Relaxed structures: P63/mmc ZrNi3(10-10) on C2/c MgGeO3(110)

3 cells of ZrNi3(10-10) on 2 of MgGeO3(110), with [1-213] along [1-10]; the film is strained by +2.8% and −3.6% in the plane and +0.5% along its normal. The learned potential PET-MAD placed the film on the substrate, for up to three pairs of terminations. DFT then relaxed up to 6 Å on each side of the interface, with the rest of the substrate held and the rest of the film rigid, and the same atoms of each slab alone.

The interface (24 Ge, 24 Mg, 54 Ni, 72 O and 18 Zr atoms), relaxed in r2SCAN+rVV10:
192
Lattice="-0.8669 6.4606 0 -10.2907 0 0 0 0 46.08" pbc="T T F"
O -6.721 6.324 6.712
O -1.575 6.324 6.712
O -7.309 3.426 7.343
O -2.164 3.426 7.343
Mg -6.556 1.532 7.371
Mg -1.411 1.532 7.371
Ge -6.634 4.982 7.736
Ge -1.489 4.982 7.736
O -8.276 1.024 8.073
O -3.131 1.024 8.073
O -10.055 4.701 8.321
O -4.91 4.701 8.321
Mg -8.936 2.863 8.5
Mg -3.791 2.863 8.5
O -5.538 1.97 9.006
O -0.392 1.97 9.006
Ge -9.213 6.108 9.098
Ge -4.068 6.108 9.098
O -7.523 5.46 9.297
O -2.378 5.46 9.297
O -7.995 2.823 10.313
O -2.849 2.823 10.313
Ge -6.302 2.24 10.509
Ge -1.157 2.24 10.509
O -9.927 6.398 10.632
O -4.782 6.398 10.632
O -10.58 3.661 11.188
O -5.435 3.661 11.188
Mg -6.479 5.563 11.255
Mg -1.334 5.563 11.255
O -6.404 0.991 11.707
O -1.259 0.991 11.707
Ge -8.893 3.405 11.759
Ge -3.748 3.405 11.759
O -8.14 4.865 12.17
O -2.995 4.865 12.17
Mg -8.165 0.201 12.466
Mg -3.02 0.201 12.466
O -8.985 2.096 12.893
O -3.839 2.096 12.893
O -10.786 5.879 13.22
O -5.641 5.879 13.22
Mg -5.593 1.313 13.646
Mg -0.447 1.313 13.646
O -6.485 3.11 13.943
O -1.339 3.11 13.943
O -7.346 0.516 14.383
O -2.201 0.516 14.383
Ge -10.88 4.582 14.379
Ge -5.735 4.582 14.379
Mg -8.165 2.398 14.796
Mg -3.02 2.398 14.796
O -9.178 4.308 14.934
O -4.033 4.308 14.934
O -9.846 1.504 15.457
O -4.701 1.504 15.457
Ge -8.307 5.743 15.61
Ge -3.162 5.743 15.61
O -6.605 5.173 15.851
O -1.46 5.173 15.851
O -7.153 2.424 16.711
O -2.007 2.424 16.711
Ge -5.451 1.853 16.952
Ge -0.305 1.853 16.952
O -9.057 6.092 17.105
O -3.912 6.092 17.105
O -9.726 3.288 17.628
O -4.58 3.288 17.628
Mg -10.738 5.199 17.766
Mg -5.593 5.199 17.766
O -5.545 0.62 18.179
O -0.4 0.62 18.179
Ge -8.024 3.015 18.183
Ge -2.878 3.015 18.183
O -7.274 4.487 18.619
O -2.128 4.487 18.619
Mg -8.165 6.283 18.916
Mg -3.02 6.283 18.916
O -8.118 1.718 19.343
O -2.972 1.718 19.343
O -9.919 5.5 19.669
O -4.774 5.5 19.669
Mg -9.871 0.935 20.096
Mg -4.726 0.935 20.096
O -5.62 2.723 20.335
O -0.503 2.718 20.39
O -6.488 0.144 20.831
Ge -10 4.172 20.78
Ge -4.857 4.174 20.787
O -1.345 0.135 20.878
Mg -7.296 2.022 21.235
Mg -2.162 2.014 21.352
O -8.299 3.946 21.35
O -3.177 3.905 21.372
O -9.027 1.238 21.92
O -3.836 1.109 21.967
Ge -7.41 5.361 22.03
Ge -2.289 5.318 22.052
O -10.876 4.764 22.23
O -5.729 4.763 22.256
O -6.202 2.118 23.082
Ge -9.822 1.594 23.413
O -1.24 2.142 23.437
Ge -4.526 1.44 23.504
O -2.982 5.541 23.596
O -8.094 5.638 23.569
O -8.874 3.032 24.026
Mg -9.867 4.914 23.97
Mg -4.739 4.744 24.092
O -3.753 2.879 24.25
O -9.737 0.246 24.465
Ge -7.173 2.719 24.453
O -4.695 0.097 24.611
Ge -2.11 2.637 25.144
O -6.342 4.066 25.19
O -0.959 4.244 25.19
Mg -1.924 6 25.247
Mg -7.3 5.934 25.409
O -7.199 1.343 25.483
O -2.429 0.797 25.71
Zr -4.543 6.427 27.15
Zr -0.585 4.086 27.263
Ni -5.869 4.153 27.304
Ni -2.054 2.009 27.376
Zr -7.258 1.903 27.45
Ni -9.56 6.232 27.555
Ni -3.318 4.127 27.965
Ni -4.639 2.137 28.12
Ni -8.344 4.187 28.087
Ni -7.064 6.147 28.127
Ni -1.777 6.333 28.12
Ni -9.851 1.837 28.153
Ni -2.806 0.948 29.439
Ni -5.138 5.123 29.403
Ni -1.44 2.963 29.484
Ni -6.503 3.155 29.531
Ni -7.997 0.806 29.615
Ni -10.263 5.239 29.58
Ni -3.949 3.06 30.222
Zr -5.372 0.893 30.299
Ni -0.272 0.883 30.277
Zr -9.123 3.043 30.312
Ni -7.688 5.194 30.289
Zr -2.563 5.19 30.275
Zr -2.118 1.964 31.823
Zr -5.816 4.128 31.83
Ni -7.247 1.969 31.941
Ni -0.701 4.115 31.931
Zr -9.555 6.263 31.878
Ni -4.397 6.271 31.933
Ni -4.718 1.895 32.657
Ni -9.794 2.033 32.657
Ni -8.437 4.049 32.657
Ni -3.223 4.186 32.657
Ni -1.866 6.203 32.657
Ni -6.942 6.34 32.657
Ni -2.859 0.818 34.064
Ni -7.934 0.956 34.064
Ni -6.579 2.972 34.064
Ni -1.362 3.109 34.064
Ni -10.298 5.125 34.064
Ni -5.081 5.263 34.064
Ni -5.397 0.888 34.783
Ni -9.116 3.041 34.783
Ni -2.545 5.195 34.783
Zr -0.251 0.887 34.87
Zr -3.97 3.041 34.87
Zr -7.69 5.194 34.87
Zr -7.257 1.967 36.431
Zr -0.685 4.12 36.431
Zr -4.404 6.274 36.431
Ni -2.111 1.966 36.462
Ni -5.83 4.119 36.462
Ni -9.549 6.273 36.462
Ni -9.839 1.915 37.182
Ni -4.672 2.02 37.184
Ni -3.268 4.069 37.182
Ni -8.391 4.173 37.184
Ni -6.987 6.222 37.182
Ni -1.819 6.327 37.184
Ni -8.024 0.807 38.646
Ni -2.77 0.977 38.644
Ni -1.453 2.961 38.646
Ni -6.489 3.131 38.644
Ni -5.172 5.114 38.646
Ni -10.208 5.284 38.644
Ni -0.253 0.892 39.205
Ni -3.972 3.046 39.205
Ni -7.691 5.199 39.205
Zr -5.397 0.891 39.388
Zr -9.116 3.045 39.388
Zr -2.544 5.198 39.388

The strained slab of P63/mmc ZrNi3(10-10) alone (54 Ni and 18 Zr atoms), relaxed in r2SCAN+rVV10:
72
Lattice="-0.8669 6.4606 0 -10.2907 0 0 0 0 25.6" pbc="T T F"
Zr -7.239 1.962 6.772
Zr -0.67 4.116 6.771
Zr -4.386 6.268 6.772
Ni -2.094 1.962 6.954
Ni -5.813 4.117 6.954
Ni -9.533 6.271 6.954
Ni -9.866 1.878 7.516
Ni -4.611 2.048 7.517
Ni -3.293 4.031 7.516
Ni -8.331 4.202 7.518
Ni -7.013 6.185 7.516
Ni -1.758 6.355 7.517
Ni -7.962 0.831 8.978
Ni -2.793 0.938 8.976
Ni -1.391 2.984 8.978
Ni -6.512 3.091 8.976
Ni -5.11 5.138 8.978
Ni -10.231 5.245 8.976
Zr -5.378 0.884 9.729
Ni -0.232 0.883 9.699
Zr -9.097 3.038 9.728
Ni -3.951 3.037 9.7
Ni -7.67 5.19 9.698
Zr -2.526 5.191 9.727
Zr -2.091 1.958 11.292
Zr -5.811 4.112 11.291
Zr -9.53 6.265 11.292
Ni -7.237 1.958 11.377
Ni -0.666 4.112 11.377
Ni -4.385 6.265 11.377
Ni -4.698 1.89 12.097
Ni -9.775 2.027 12.098
Ni -8.418 4.043 12.097
Ni -3.203 4.181 12.098
Ni -1.846 6.197 12.097
Ni -6.922 6.334 12.098
Ni -2.84 0.812 13.504
Ni -7.914 0.95 13.505
Ni -6.559 2.966 13.504
Ni -1.342 3.104 13.505
Ni -10.278 5.12 13.504
Ni -5.062 5.257 13.505
Ni -5.377 0.882 14.223
Ni -9.096 3.035 14.223
Ni -2.525 5.189 14.223
Zr -0.231 0.881 14.31
Zr -3.95 3.035 14.31
Zr -7.67 5.188 14.31
Zr -7.237 1.961 15.871
Ni -2.091 1.96 15.903
Ni -5.81 4.113 15.903
Zr -0.665 4.115 15.871
Ni -9.529 6.267 15.903
Zr -4.385 6.268 15.871
Ni -9.819 1.909 16.622
Ni -4.652 2.014 16.624
Ni -3.248 4.063 16.622
Ni -8.371 4.167 16.624
Ni -6.967 6.216 16.622
Ni -1.799 6.321 16.624
Ni -8.004 0.801 18.086
Ni -2.75 0.971 18.084
Ni -1.433 2.955 18.086
Ni -6.469 3.125 18.084
Ni -5.152 5.108 18.086
Ni -10.188 5.278 18.084
Ni -0.233 0.886 18.645
Ni -3.952 3.04 18.645
Ni -7.671 5.193 18.645
Zr -5.377 0.885 18.829
Zr -9.096 3.039 18.829
Zr -2.524 5.192 18.829

The interface (24 Ge, 24 Mg, 54 Ni, 72 O and 18 Zr atoms), relaxed in r2SCAN+rVV10:
192
Lattice="-0.8669 6.4606 0 -10.2907 0 0 0 0 46.08" pbc="T T F"
O -6.721 6.324 6.694
O -1.575 6.324 6.694
O -7.309 3.426 7.325
O -2.164 3.426 7.325
Mg -6.556 1.532 7.352
Mg -1.411 1.532 7.352
Ge -6.634 4.982 7.717
Ge -1.489 4.982 7.717
O -8.276 1.024 8.054
O -3.131 1.024 8.054
O -10.055 4.701 8.303
O -4.91 4.701 8.303
Mg -8.936 2.863 8.481
Mg -3.791 2.863 8.481
O -5.538 1.97 8.987
O -0.392 1.97 8.987
Ge -9.213 6.108 9.079
Ge -4.068 6.108 9.079
O -7.523 5.46 9.278
O -2.378 5.46 9.278
O -7.995 2.823 10.295
O -2.849 2.823 10.295
Ge -6.302 2.24 10.491
Ge -1.157 2.24 10.491
O -9.927 6.398 10.613
O -4.782 6.398 10.613
O -10.58 3.661 11.169
O -5.435 3.661 11.169
Mg -6.479 5.563 11.236
Mg -1.334 5.563 11.236
O -6.404 0.991 11.689
O -1.259 0.991 11.689
Ge -8.893 3.405 11.74
Ge -3.748 3.405 11.74
O -8.14 4.865 12.151
O -2.995 4.865 12.151
Mg -8.165 0.201 12.448
Mg -3.02 0.201 12.448
O -8.985 2.096 12.874
O -3.839 2.096 12.874
O -10.786 5.879 13.201
O -5.641 5.879 13.201
Mg -5.593 1.313 13.627
Mg -0.447 1.313 13.627
O -6.485 3.11 13.924
O -1.339 3.11 13.924
O -7.346 0.516 14.365
O -2.201 0.516 14.365
Ge -10.88 4.582 14.36
Ge -5.735 4.582 14.36
Mg -8.165 2.398 14.777
Mg -3.02 2.398 14.777
O -9.178 4.308 14.916
O -4.033 4.308 14.916
O -9.846 1.504 15.438
O -4.701 1.504 15.438
Ge -8.307 5.743 15.592
Ge -3.162 5.743 15.592
O -6.605 5.173 15.832
O -1.46 5.173 15.832
O -7.153 2.424 16.693
O -2.007 2.424 16.693
Ge -5.451 1.853 16.933
Ge -0.305 1.853 16.933
O -9.057 6.092 17.087
O -3.912 6.092 17.087
O -9.726 3.288 17.609
O -4.58 3.288 17.609
Mg -10.738 5.199 17.747
Mg -5.593 5.199 17.747
O -5.545 0.62 18.16
O -0.4 0.62 18.16
Ge -8.024 3.015 18.165
Ge -2.878 3.015 18.165
O -7.274 4.487 18.601
O -2.128 4.487 18.601
Mg -8.165 6.283 18.897
Mg -3.02 6.283 18.897
O -8.118 1.718 19.324
O -2.972 1.718 19.324
O -9.919 5.5 19.65
O -4.774 5.5 19.65
Mg -9.871 0.935 20.077
Mg -4.726 0.935 20.077
O -0.495 2.726 20.335
O -5.627 2.724 20.358
O -6.476 0.136 20.82
Ge -10.024 4.183 20.779
Ge -4.859 4.184 20.78
O -1.349 0.131 20.857
Mg -2.162 2.025 21.243
Mg -7.284 2.022 21.294
O -8.326 3.923 21.337
O -3.181 3.936 21.39
O -8.986 1.174 21.868
O -3.856 1.185 21.914
Ge -7.44 5.334 22.001
Ge -2.291 5.354 22.073
O -5.752 4.75 22.239
O -10.895 4.749 22.254
O -1.165 2.082 23.133
O -6.309 2.064 23.309
Ge -9.721 1.51 23.375
Ge -4.624 1.468 23.423
O -8.168 5.674 23.506
O -3.031 5.586 23.608
O -8.919 2.951 24.087
Mg -4.785 4.728 24.071
Mg -9.868 4.831 24.099
O -3.706 2.854 24.211
O -9.835 0.148 24.412
O -4.608 0.118 24.495
Ge -1.976 2.644 24.632
Ge -7.284 2.522 24.969
O -6.397 4.08 25.14
O -1.193 4.101 25.16
Mg -7.166 5.932 25.156
Mg -2.051 5.976 25.327
O -1.589 1.413 25.819
O -8.639 6.024 26.405
Ni -7.864 1.543 27.03
Ni -2.943 1.545 27.221
Ni -6.372 3.78 27.197
Ni -1.405 3.883 27.248
Ni -10.276 5.892 27.303
Ni -5.032 5.94 27.337
Ni -5.289 1.554 27.924
Zr -0.322 1.633 27.912
Ni -8.991 3.587 27.976
Ni -2.452 5.901 28.046
Zr -3.909 3.763 28.126
Zr -7.603 5.838 28.168
Zr -7.153 2.641 29.495
Ni -8.635 0.546 29.646
Zr -3.488 0.521 29.56
Zr -10.897 4.82 29.558
Ni -2.03 2.683 29.665
Ni -5.742 4.785 29.733
Ni -6.073 0.433 30.434
Ni -0.857 0.609 30.369
Ni -9.79 2.593 30.355
Ni -4.567 2.734 30.43
Ni -3.217 4.751 30.421
Ni -8.306 4.876 30.421
Ni -7.929 1.524 31.79
Ni -2.709 1.665 31.802
Ni -1.347 3.669 31.803
Ni -6.45 3.798 31.812
Ni -5.077 5.821 31.82
Ni -10.159 5.983 31.792
Ni -10.468 1.589 32.529
Ni -3.897 3.743 32.529
Ni -7.616 5.896 32.529
Zr -5.323 1.59 32.636
Zr -9.043 3.743 32.636
Zr -2.471 5.897 32.636
Zr -8.609 0.514 34.138
Zr -2.038 2.668 34.138
Zr -5.757 4.821 34.138
Ni -3.463 0.513 34.244
Ni -7.183 2.667 34.244
Ni -10.902 4.82 34.244
Ni -0.923 0.444 34.961
Ni -6.002 0.585 34.962
Ni -4.643 2.597 34.961
Ni -9.722 2.739 34.962
Ni -8.362 4.751 34.961
Ni -3.15 4.892 34.962
Ni -2.789 1.513 36.367
Ni -7.857 1.669 36.368
Ni -6.508 3.666 36.367
Ni -1.285 3.822 36.368
Ni -10.227 5.82 36.367
Ni -5.004 5.976 36.368
Ni -5.323 1.591 37.08
Ni -9.042 3.745 37.08
Ni -2.471 5.898 37.08
Zr -10.469 1.591 37.219
Zr -3.897 3.745 37.219
Zr -7.617 5.898 37.219
Zr -3.462 0.516 38.703
Zr -7.181 2.669 38.703
Zr -10.9 4.823 38.703
Ni -8.609 0.516 38.788
Ni -2.038 2.669 38.788
Ni -5.757 4.823 38.788
Ni -6.065 0.45 39.425
Ni -0.86 0.58 39.424
Ni -9.784 2.604 39.425
Ni -4.579 2.733 39.424
Ni -3.212 4.757 39.425
Ni -8.298 4.887 39.424

The strained slab of P63/mmc ZrNi3(10-10) alone (54 Ni and 18 Zr atoms), relaxed in r2SCAN+rVV10:
72
Lattice="-0.8669 6.4606 0 -10.2907 0 0 0 0 25.6" pbc="T T F"
Ni -2.77 1.514 6.715
Ni -7.858 1.621 6.715
Ni -6.489 3.668 6.715
Ni -1.286 3.775 6.715
Ni -10.208 5.822 6.715
Ni -5.005 5.928 6.715
Ni -5.314 1.568 7.274
Ni -9.033 3.721 7.274
Ni -2.462 5.875 7.275
Zr -10.459 1.568 7.511
Zr -3.888 3.721 7.511
Zr -7.607 5.875 7.511
Zr -3.454 0.491 8.93
Zr -7.173 2.644 8.93
Zr -10.893 4.798 8.93
Ni -8.6 0.491 9.095
Ni -2.028 2.644 9.095
Ni -5.747 4.798 9.095
Ni -6.064 0.417 9.825
Ni -0.845 0.564 9.825
Ni -9.783 2.571 9.825
Ni -4.564 2.718 9.825
Ni -3.211 4.725 9.825
Ni -8.283 4.871 9.825
Ni -7.916 1.498 11.215
Ni -2.711 1.637 11.215
Ni -1.345 3.652 11.215
Ni -6.431 3.791 11.215
Ni -5.064 5.805 11.215
Ni -10.15 5.944 11.215
Ni -10.459 1.567 11.942
Ni -3.888 3.721 11.942
Ni -7.607 5.874 11.942
Zr -5.314 1.568 12.049
Zr -9.033 3.721 12.049
Zr -2.462 5.875 12.049
Zr -8.6 0.492 13.551
Zr -2.028 2.646 13.551
Zr -5.748 4.799 13.551
Ni -3.454 0.491 13.657
Ni -7.173 2.645 13.657
Ni -10.893 4.798 13.657
Ni -0.914 0.422 14.373
Ni -5.993 0.563 14.375
Ni -4.633 2.575 14.373
Ni -9.712 2.717 14.375
Ni -8.353 4.729 14.373
Ni -3.141 4.87 14.375
Ni -2.78 1.49 15.78
Ni -7.847 1.647 15.781
Ni -6.499 3.644 15.78
Ni -1.276 3.8 15.781
Ni -10.218 5.798 15.78
Ni -4.995 5.954 15.781
Ni -5.314 1.569 16.493
Ni -9.033 3.723 16.493
Ni -2.461 5.876 16.493
Zr -10.46 1.569 16.632
Zr -3.888 3.723 16.632
Zr -7.607 5.876 16.632
Zr -3.453 0.494 18.116
Zr -7.172 2.647 18.116
Zr -10.891 4.801 18.116
Ni -8.6 0.494 18.2
Ni -2.028 2.647 18.2
Ni -5.747 4.801 18.2
Ni -6.055 0.428 18.838
Ni -0.851 0.558 18.837
Ni -9.775 2.582 18.838
Ni -4.57 2.711 18.837
Ni -3.203 4.735 18.838
Ni -8.289 4.865 18.837
